Relaxed structures from a DFT study of the aqueous cleavage of the Si-N bond of Si(OH)3-NHCH3 (a cluster model of SiCN) by acid hydrolysis with H3O⁺; 3 further explicit waters

They can include metastable forms and fragments. Learned potentials proposed many of the starting structures.

The reactants' complex (1 C, 16 H, 1 N, 7 O and 1 Si atoms, charge +1, singlet), relaxed in B3LYP-D4 in a continuum of water:
26
pbc="F F F"
C 0.272 -1.606 2.417
N 0.839 -0.46 1.64
Si -0.243 1.011 1.431
O -0.461 1.67 2.893
O -1.62 0.456 0.811
O 0.622 2.058 0.572
O 1.168 1.422 -1.936
O -1.468 -1.056 -1.363
O 1.243 -1.181 -1.083
O -1.25 1.102 -3.091
H -0.613 -1.983 1.892
H -0.008 -1.263 3.421
H 1.028 -2.396 2.491
H 1.109 -0.801 0.686
H -1.098 1.292 3.519
H -1.632 -0.132 0.001
H 0.853 1.874 -0.386
H 0.31 1.408 -2.44
H 1.724 -0.166 2.075
H 1.787 1.962 -2.451
H -1.991 -1.869 -1.432
H -0.518 -1.328 -1.34
H 1.897 -1.806 -1.43
H 1.422 -0.313 -1.516
H -1.889 1.787 -2.84
H -1.483 0.32 -2.54

An intermediate (1 C, 16 H, 1 N, 7 O and 1 Si atoms, charge +1, singlet), relaxed in B3LYP-D4 in a continuum of water:
26
pbc="F F F"
C 3.176 -0.401 -1.998
N 2.457 -0.64 -0.721
Si 0.669 0.051 -0.514
O 0.641 -0.599 0.998
O 0.181 -0.87 -1.799
O 1.258 1.584 -0.725
O -1.516 2.208 1.777
O -3.021 -1.003 0.162
O -1.655 -0.437 2.532
O -1.097 0.77 -0.364
H 4.175 -0.855 -1.956
H 3.269 0.679 -2.162
H 2.604 -0.846 -2.821
H 3.022 -0.269 0.05
H -0.166 -0.531 1.559
H -0.712 -0.741 -2.147
H 0.622 2.307 -0.815
H -1.574 1.39 2.321
H 2.419 -1.65 -0.548
H -0.735 2.681 2.104
H -3.933 -0.719 -0.007
H -2.945 -1.881 -0.247
H -2.295 -0.766 1.865
H -1.775 -0.985 3.322
H -1.232 1.421 0.401
H -1.836 0.102 -0.266

An intermediate (1 C, 16 H, 1 N, 7 O and 1 Si atoms, charge +1, singlet), relaxed in B3LYP-D4 in a continuum of water:
26
pbc="F F F"
C -1.511 -2.795 0.622
N -1.166 -1.47 1.192
Si 0.56 -0.654 0.737
O 1.281 -1.961 1.472
O 0.047 0.626 1.68
O 0.062 -0.718 -0.863
O 2.051 2.194 -1.082
O -0.283 3.129 -1.106
O -1.978 1.057 -1.386
O 2.097 0.114 0.247
H -0.746 -3.524 0.912
H -2.491 -3.124 0.996
H -1.544 -2.72 -0.471
H -1.901 -0.801 0.94
H 2.244 -2.021 1.397
H 0.647 1.385 1.709
H 0.737 -0.48 -1.516
H -1.211 -1.53 2.214
H 2.3 1.991 -2.001
H 2.079 1.277 -0.509
H -0.955 2.399 -1.214
H -0.49 3.555 -0.259
H -2.35 0.948 -2.275
H -1.322 0.329 -1.283
H 2.772 0.217 0.936
H 1.071 2.576 -1.09
